Relaxed structures from a DFT study of O on Te's site at the perfect screw dislocation in CdTe (F-43m)

They can include metastable forms and reference structures, such as a clean host or a free molecule. Learned potentials proposed many of the starting structures, and made any amorphous part.

Carriers that the clean core traps (288 Cd and 288 Te atoms, charge -2), relaxed in r2SCAN:
576
Lattice="24.4714 -22.6404 2.3182 23.7863 22.6404 -2.3204 0 0 18.5481" pbc="T T T"
Cd 33.033 11.842 -0.91
Cd 30.346 8.061 -0.793
Cd 16.933 11.74 -0.839
Te 16.93 14.574 -0.78
Te 27.673 7.102 -0.656
Te 22.302 10.818 -0.66
Te 30.352 10.899 -0.727
Cd 22.297 7.98 -0.65
Cd 24.972 11.785 -0.625
Te 24.963 14.621 -0.479
Cd 19.597 15.518 -0.536
Cd 27.633 15.59 -0.528
Te 19.54 18.342 -0.227
Te 27.575 18.42 -0.243
Cd 22.198 19.32 -0.166
Te 2.278 -0.472 0.224
Cd 30.581 -3.24 0.345
Cd 45.146 0.42 0.322
Cd 4.936 0.506 0.278
Cd 14.457 -3.308 0.484
Te 42.486 -0.563 0.452
Te 10.303 -0.442 0.505
Te 4.897 3.334 0.546
Te 36.061 -4.131 0.595
Cd 7.563 4.289 0.748
Cd 39.753 4.184 0.781
Te 7.564 7.124 0.803
Cd 36.048 -6.965 0.916
Cd 37.051 0.408 0.905
Te 37.071 3.247 1.025
Te 39.732 7.027 0.972
Cd 10.248 8.03 1.079
Cd 12.913 11.824 1.135
Cd 34.378 8.03 1.236
Te 12.942 3.248 1.29
Te 15.603 7.027 1.343
Cd 11.918 -6.966 1.399
Cd 12.923 0.409 1.409
Te 34.369 10.872 1.385
Cd 15.624 4.185 1.534
Te 31.693 7.124 1.514
Cd 18.281 7.961 1.55
Te 18.281 10.798 1.49
Te 9.246 -7.957 1.604
Cd 31.692 4.289 1.569
Cd 28.998 11.826 1.605
Te 11.932 -4.131 1.72
Te 20.988 3.254 1.738
Te 23.651 7.058 1.675
Cd 26.321 8.025 1.664
Te 26.325 10.863 1.688
Cd 20.953 11.748 1.656
Cd 38.588 -3.304 1.828
Te 34.431 -0.442 1.812
Te 29.026 3.334 1.771
Cd 23.656 4.222 1.805
Te 20.945 14.582 1.779
Te 28.991 14.663 1.773
Te 18.356 -0.562 1.862
Cd 23.611 15.551 1.85
Cd 6.453 -3.24 1.973
Cd 21.015 0.42 1.992
Cd 29.064 0.506 2.04
Te 26.406 -0.472 2.094
Te 23.551 18.378 2.135
Cd 26.213 19.355 2.1
Te 23.893 -4.262 2.5
Cd 18.528 -3.348 2.528
Cd 26.555 -3.285 2.534
Te 46.518 -0.511 2.612
Te 6.284 -0.448 2.579
Cd 0.922 0.466 2.563
Te 31.947 -4.189 2.7
Cd 23.999 -18.419 2.83
Cd 23.953 -7.09 2.785
Te 15.874 -4.298 2.81
Cd 34.596 -3.18 2.79
Cd 41.085 0.361 2.817
Cd 8.933 0.53 2.828
Te 21.331 -19.387 2.898
Te 26.668 -11.778 2.948
Te 21.288 -8.059 2.857
Te 29.334 -7.978 2.861
Te 23.994 -15.582 2.961
Cd 26.663 -14.615 2.971
Cd 21.295 -10.893 2.979
Cd 29.34 -10.815 3.029
Cd 32.012 -7.028 3.005
Cd 18.623 -14.68 3.086
Te 18.624 -11.843 3.145
Cd 15.922 -7.119 3.106
Te 38.439 -0.655 3.101
Te 41.087 3.21 3.072
Te 8.918 3.355 3.077
Te 34.711 -11.769 3.248
Te 37.382 -7.976 3.278
Cd 38.394 8.001 3.314
Cd 35.723 4.217 3.378
Te 11.588 7.061 3.422
Cd 13.256 -10.817 3.5
Te 35.717 7.061 3.53
Te 14.252 10.842 3.481
Cd 11.593 4.218 3.575
Cd 14.265 8.002 3.638
Te 13.254 -7.977 3.675
Cd 33.033 11.842 3.727
Cd 40.051 -7.117 3.848
Cd 30.346 8.061 3.844
Cd 16.933 11.74 3.798
Cd 7.883 -7.027 3.948
Te 14.31 -0.654 3.85
Te 16.957 3.21 3.88
Te 33.047 3.355 3.877
Te 19.626 7.018 3.882
Te 30.352 10.899 3.91
Te 16.931 14.574 3.857
Cd 19.626 4.177 4.038
Te 27.673 7.102 3.981
Cd 22.297 7.98 3.987
Te 22.302 10.818 3.977
Cd 24.972 11.785 4.012
Te 40.003 -4.297 4.141
Cd 16.955 0.361 4.134
Cd 33.061 0.53 4.127
Te 25.011 3.297 4.135
Cd 27.677 4.267 4.087
Cd 19.597 15.518 4.101
Cd 27.633 15.59 4.109
Cd 10.467 -3.18 4.161
Te 24.963 14.621 4.158
Te 7.819 -4.189 4.255
Te 22.388 -0.511 4.34
Cd 42.658 -3.347 4.424
Te 30.412 -0.448 4.375
Cd 25.049 0.466 4.391
Te 19.54 18.342 4.41
Te 27.574 18.42 4.394
Cd 22.198 19.32 4.471
Cd 22.54 -3.321 4.8
Te 19.883 -4.298 4.862
Te 27.917 -4.221 4.877
Te 2.278 -0.472 4.861
Cd 4.936 0.506 4.915
Cd 30.581 -3.239 4.982
Cd 45.146 0.42 4.959
Te 25.354 -19.344 5.138
Te 25.305 -8.02 5.114
Cd 14.457 -3.308 5.121
Te 42.486 -0.562 5.089
Te 10.303 -0.442 5.143
Cd 19.969 -18.464 5.235
Cd 28.02 -18.374 5.186
Cd 19.939 -7.123 5.172
Cd 27.975 -7.051 5.161
Te 36.061 -4.131 5.232
Te 4.897 3.334 5.183
Te 28.016 -15.538 5.292
Cd 22.639 -14.661 5.285
Te 22.645 -11.822 5.296
Cd 25.314 -10.856 5.26
Te 19.968 -15.623 5.39
Cd 30.688 -14.579 5.428
Te 30.694 -11.741 5.362
Te 17.273 -8.067 5.416
Te 33.375 -7.957 5.35
Cd 39.753 4.184 5.417
Cd 7.563 4.289 5.385
Te 7.564 7.124 5.44
Cd 17.276 -10.901 5.474
Cd 33.375 -10.799 5.544
Cd 37.052 0.408 5.542
Cd 36.047 -6.966 5.553
Te 39.732 7.027 5.609
Te 37.071 3.247 5.663
Cd 10.248 8.03 5.716
Te 14.595 -11.799 5.791
Cd 12.913 11.824 5.772
Te 12.942 3.248 5.927
Cd 34.378 8.03 5.873
Cd 11.918 -6.966 6.036
Cd 12.923 0.409 6.046
Te 15.603 7.027 5.98
Te 34.369 10.872 6.022
Te 18.281 10.798 6.127
Te 9.246 -7.957 6.241
Cd 15.624 4.185 6.171
Cd 31.693 4.289 6.206
Te 31.693 7.124 6.151
Cd 18.281 7.961 6.187
Cd 28.998 11.826 6.242
Te 23.651 7.059 6.312
Cd 26.321 8.025 6.301
Te 26.325 10.863 6.325
Cd 20.953 11.748 6.293
Te 11.932 -4.131 6.356
Te 34.431 -0.442 6.449
Te 20.988 3.254 6.375
Te 29.026 3.334 6.408
Cd 23.656 4.222 6.442
Te 20.945 14.582 6.416
Te 28.991 14.663 6.41
Cd 38.588 -3.304 6.465
Te 18.356 -0.562 6.499
Cd 23.611 15.551 6.487
Cd 6.453 -3.24 6.61
Cd 21.015 0.42 6.629
Te 26.406 -0.473 6.731
Cd 29.064 0.506 6.677
Cd 26.213 19.355 6.737
Te 23.551 18.378 6.772
Te 23.893 -4.262 7.137
Cd 18.528 -3.348 7.165
Cd 26.555 -3.285 7.171
Te 46.518 -0.511 7.249
Te 6.284 -0.448 7.217
Cd 0.921 0.466 7.2
Te 31.947 -4.189 7.337
Cd 23.953 -7.09 7.422
Te 15.874 -4.298 7.447
Cd 34.596 -3.18 7.427
Te 21.331 -19.387 7.535
Cd 23.999 -18.419 7.467
Te 21.288 -8.059 7.494
Te 29.334 -7.978 7.498
Cd 41.085 0.361 7.454
Cd 8.933 0.53 7.465
Te 23.994 -15.582 7.598
Cd 26.663 -14.615 7.608
Te 26.668 -11.778 7.585
Cd 21.295 -10.893 7.616
Cd 32.012 -7.028 7.642
Cd 18.623 -14.68 7.723
Cd 29.34 -10.815 7.666
Cd 15.922 -7.119 7.743
Te 38.439 -0.655 7.738
Te 41.087 3.21 7.709
Te 8.918 3.355 7.714
Te 18.624 -11.843 7.782
Te 34.711 -11.768 7.885
Te 37.382 -7.976 7.914
Cd 35.722 4.217 8.015
Cd 38.394 8.001 7.951
Cd 13.256 -10.817 8.137
Te 11.588 7.061 8.059
Te 14.252 10.842 8.118
Cd 11.593 4.218 8.212
Te 35.717 7.061 8.167
Te 13.254 -7.977 8.312
Cd 14.265 8.002 8.275
Cd 16.933 11.74 8.435
Cd 33.033 11.842 8.364
Cd 40.051 -7.118 8.485
Te 14.31 -0.654 8.487
Te 16.957 3.211 8.517
Te 33.047 3.355 8.514
Te 19.626 7.018 8.519
Cd 30.346 8.061 8.481
Te 30.352 10.899 8.547
Te 16.93 14.574 8.494
Cd 7.884 -7.028 8.585
Te 27.673 7.102 8.618
Cd 22.297 7.98 8.624
Te 22.302 10.818 8.614
Cd 24.972 11.785 8.649
Cd 19.627 4.177 8.675
Cd 27.677 4.267 8.724
Cd 19.597 15.518 8.738
Cd 27.633 15.59 8.747
Te 40.003 -4.297 8.778
Cd 10.467 -3.18 8.798
Cd 16.954 0.361 8.771
Cd 33.061 0.53 8.764
Te 25.011 3.297 8.772
Te 24.963 14.621 8.795
Te 7.819 -4.189 8.892
Te 22.388 -0.511 8.977
Te 30.412 -0.448 9.012
Cd 25.049 0.466 9.028
Te 19.54 18.342 9.047
Te 27.575 18.42 9.031
Cd 42.658 -3.347 9.062
Cd 22.198 19.32 9.108
Cd 22.54 -3.321 9.437
Te 19.882 -4.298 9.499
Te 27.917 -4.221 9.514
Te 2.278 -0.472 9.498
Cd 30.582 -3.239 9.619
Cd 45.146 0.42 9.596
Cd 4.936 0.506 9.552
Te 42.486 -0.562 9.726
Te 25.354 -19.344 9.775
Cd 28.02 -18.374 9.823
Te 25.306 -8.02 9.751
Cd 19.939 -7.123 9.809
Cd 27.975 -7.051 9.799
Cd 14.457 -3.308 9.758
Te 10.303 -0.442 9.78
Te 4.897 3.334 9.82
Cd 19.969 -18.464 9.872
Te 28.016 -15.538 9.929
Cd 22.639 -14.661 9.922
Te 22.645 -11.822 9.933
Cd 25.314 -10.856 9.897
Te 36.061 -4.131 9.869
Te 19.968 -15.623 10.027
Te 30.694 -11.741 9.999
Te 33.375 -7.957 9.987
Cd 7.563 4.289 10.022
Cd 30.688 -14.579 10.065
Cd 17.276 -10.901 10.111
Te 17.273 -8.067 10.053
Cd 39.753 4.185 10.054
Te 7.564 7.124 10.077
Cd 33.375 -10.799 10.181
Cd 36.047 -6.966 10.19
Cd 37.051 0.408 10.18
Te 39.732 7.027 10.246
Te 37.071 3.247 10.299
Te 14.595 -11.799 10.428
Cd 10.248 8.03 10.353
Cd 12.913 11.824 10.409
Cd 34.378 8.03 10.51
Te 12.942 3.248 10.564
Te 15.603 7.027 10.617
Cd 11.918 -6.966 10.673
Cd 12.923 0.409 10.683
Te 34.369 10.872 10.659
Cd 15.624 4.185 10.808
Cd 31.692 4.289 10.843
Te 31.693 7.124 10.788
Cd 18.281 7.961 10.824
Te 18.281 10.798 10.764
Te 9.246 -7.957 10.878
Te 23.651 7.058 10.949
Cd 26.321 8.025 10.938
Cd 20.953 11.748 10.93
Cd 28.998 11.826 10.879
Te 11.932 -4.131 10.993
Te 20.988 3.254 11.012
Te 29.026 3.334 11.045
Te 26.325 10.863 10.962
Te 28.991 14.663 11.047
Cd 38.588 -3.304 11.102
Te 18.356 -0.563 11.136
Te 34.431 -0.442 11.086
Cd 23.656 4.222 11.079
Te 20.945 14.582 11.053
Cd 23.611 15.551 11.124
Cd 6.453 -3.24 11.247
Cd 21.015 0.42 11.266
Cd 29.064 0.506 11.314
Te 26.406 -0.473 11.368
Te 23.551 18.378 11.409
Cd 26.214 19.355 11.374
Te 23.893 -4.262 11.774
Cd 18.528 -3.348 11.802
Cd 26.555 -3.285 11.808
Cd 0.921 0.466 11.837
Te 46.518 -0.511 11.886
Te 6.284 -0.448 11.854
Te 31.947 -4.189 11.974
Cd 23.999 -18.419 12.104
Te 21.288 -8.059 12.131
Te 29.334 -7.978 12.135
Cd 23.953 -7.09 12.059
Te 15.874 -4.298 12.084
Cd 34.596 -3.179 12.064
Cd 41.084 0.36 12.091
Cd 8.933 0.53 12.102
Te 21.331 -19.387 12.172
Te 23.993 -15.582 12.235
Cd 26.663 -14.616 12.245
Te 26.668 -11.778 12.222
Cd 21.295 -10.893 12.253
Cd 29.34 -10.815 12.303
Cd 32.012 -7.028 12.279
Te 41.087 3.21 12.346
Cd 18.623 -14.68 12.36
Te 18.624 -11.843 12.419
Cd 15.922 -7.119 12.38
Te 38.439 -0.654 12.376
Te 8.918 3.355 12.351
Te 34.711 -11.768 12.522
Te 37.383 -7.977 12.551
Cd 38.394 8.001 12.588
Cd 35.722 4.217 12.652
Te 11.588 7.061 12.696
Cd 13.256 -10.817 12.774
Cd 11.593 4.218 12.849
Te 35.717 7.061 12.804
Te 14.252 10.842 12.755
Te 13.254 -7.977 12.949
Cd 14.265 8.002 12.912
Cd 33.033 11.842 13.001
Cd 40.051 -7.117 13.122
Te 14.31 -0.654 13.124
Cd 30.346 8.061 13.118
Cd 16.934 11.74 13.072
Te 16.93 14.574 13.131
Cd 7.884 -7.028 13.222
Te 16.957 3.21 13.154
Te 33.047 3.355 13.151
Te 19.626 7.018 13.156
Te 30.352 10.899 13.184
Cd 19.627 4.177 13.312
Te 27.673 7.102 13.255
Cd 22.297 7.98 13.261
Te 22.302 10.818 13.251
Cd 24.972 11.785 13.286
Te 40.003 -4.297 13.415
Cd 10.467 -3.18 13.435
Cd 16.955 0.361 13.408
Cd 33.061 0.53 13.401
Te 25.011 3.297 13.409
Cd 27.677 4.267 13.361
Te 24.963 14.621 13.432
Cd 19.597 15.518 13.375
Cd 27.633 15.59 13.384
Te 7.819 -4.189 13.529
Te 22.388 -0.511 13.614
Te 30.412 -0.448 13.649
Cd 42.658 -3.348 13.699
Cd 25.049 0.466 13.665
Te 19.54 18.342 13.684
Te 27.575 18.42 13.668
Cd 22.198 19.32 13.745
Te 19.882 -4.298 14.136
Cd 22.54 -3.321 14.074
Te 2.278 -0.472 14.135
Te 27.917 -4.221 14.151
Cd 45.146 0.42 14.233
Cd 4.936 0.506 14.189
Cd 30.581 -3.239 14.256
Te 25.354 -19.344 14.412
Te 25.305 -8.02 14.388
Cd 19.939 -7.123 14.446
Cd 27.975 -7.051 14.436
Cd 14.457 -3.308 14.395
Te 42.486 -0.562 14.363
Te 10.303 -0.442 14.416
Cd 19.969 -18.464 14.509
Cd 28.02 -18.374 14.46
Cd 25.314 -10.855 14.534
Te 36.061 -4.131 14.506
Te 4.897 3.334 14.457
Te 28.016 -15.538 14.566
Cd 22.639 -14.661 14.559
Te 22.645 -11.822 14.57
Te 30.694 -11.741 14.636
Te 33.375 -7.957 14.624
Te 19.968 -15.623 14.664
Cd 30.688 -14.579 14.702
Cd 17.276 -10.901 14.748
Te 17.273 -8.067 14.69
Cd 39.753 4.184 14.692
Cd 7.563 4.289 14.659
Te 7.564 7.124 14.714
Cd 33.375 -10.798 14.818
Cd 36.047 -6.966 14.827
Cd 37.051 0.409 14.817
Te 37.071 3.247 14.936
Te 39.732 7.027 14.883
Cd 10.248 8.03 14.99
Cd 12.913 11.824 15.046
Te 14.595 -11.799 15.065
Cd 34.378 8.03 15.147
Te 12.942 3.248 15.201
Cd 11.918 -6.966 15.31
Cd 12.923 0.409 15.32
Te 15.603 7.027 15.254
Te 34.369 10.872 15.296
Cd 15.624 4.185 15.445
Te 31.693 7.124 15.425
Te 18.281 10.798 15.401
Te 9.246 -7.957 15.515
Cd 31.692 4.289 15.48
Cd 18.281 7.961 15.461
Cd 28.998 11.826 15.516
Te 11.932 -4.131 15.631
Te 20.988 3.254 15.649
Te 23.651 7.058 15.586
Cd 26.321 8.025 15.575
Te 26.325 10.863 15.599
Cd 20.953 11.748 15.567
Cd 38.588 -3.304 15.739
Te 34.431 -0.442 15.723
Te 29.026 3.334 15.683
Cd 23.656 4.222 15.716
Te 20.945 14.582 15.69
Te 28.991 14.663 15.684
Te 18.356 -0.562 15.773
Cd 23.611 15.551 15.761
Cd 6.453 -3.24 15.884
Cd 21.015 0.42 15.903
Te 26.406 -0.473 16.005
Cd 29.064 0.506 15.951
Te 23.551 18.378 16.046
Cd 26.214 19.355 16.011
Te 23.893 -4.262 16.411
Cd 18.528 -3.348 16.439
Cd 26.555 -3.285 16.445
Te 46.518 -0.511 16.523
Te 6.284 -0.448 16.491
Cd 0.921 0.466 16.474
Te 31.947 -4.189 16.611
Cd 23.999 -18.419 16.741
Cd 23.953 -7.09 16.696
Te 15.874 -4.298 16.721
Cd 34.596 -3.18 16.701
Cd 41.085 0.36 16.728
Cd 8.933 0.53 16.739
Te 21.331 -19.387 16.809
Te 21.288 -8.059 16.768
Te 29.333 -7.978 16.772
Te 23.993 -15.582 16.872
Cd 26.663 -14.616 16.882
Te 26.668 -11.778 16.859
Cd 21.295 -10.893 16.89
Cd 29.34 -10.815 16.94
Cd 32.012 -7.028 16.916
Cd 18.623 -14.68 16.996
Cd 15.922 -7.119 17.017
Te 38.439 -0.654 17.012
Te 41.087 3.21 16.983
Te 8.918 3.355 16.988
Te 18.624 -11.843 17.056
Te 34.711 -11.769 17.159
Te 37.383 -7.976 17.189
Cd 38.394 8.001 17.225
Cd 35.723 4.217 17.289
Te 11.588 7.061 17.333
Cd 13.256 -10.817 17.411
Te 35.717 7.061 17.441
Te 14.252 10.842 17.392
Cd 11.593 4.218 17.486
Cd 14.265 8.002 17.549
Te 13.254 -7.977 17.586
Cd 40.051 -7.118 17.759
Te 14.31 -0.654 17.761
Te 16.957 3.21 17.791
Te 33.047 3.355 17.788
Te 19.626 7.018 17.793
Cd 7.884 -7.028 17.86
Cd 19.627 4.177 17.949
Cd 16.955 0.361 18.045
Cd 33.061 0.53 18.038
Te 25.011 3.297 18.046
Cd 27.677 4.267 17.998
Te 40.003 -4.298 18.052
Cd 10.467 -3.18 18.072
Te 7.819 -4.189 18.166
Cd 42.658 -3.348 18.336
Te 22.388 -0.511 18.251
Te 30.411 -0.448 18.286
Cd 25.049 0.466 18.302
Cd 22.54 -3.321 18.711
Te 19.883 -4.298 18.773
Te 27.916 -4.221 18.788
Te 25.354 -19.344 19.049
Te 25.305 -8.02 19.025
Cd 19.969 -18.464 19.146
Cd 28.02 -18.374 19.097
Cd 19.939 -7.123 19.083
Cd 27.974 -7.051 19.073
Te 28.016 -15.538 19.203
Cd 22.639 -14.661 19.196
Te 22.645 -11.822 19.207
Cd 25.314 -10.856 19.171
Te 19.968 -15.623 19.301
Cd 30.688 -14.579 19.339
Te 30.694 -11.741 19.273
Te 17.273 -8.067 19.327
Te 33.375 -7.957 19.261
Cd 17.276 -10.901 19.385
Cd 33.375 -10.799 19.455
Te 14.595 -11.799 19.702
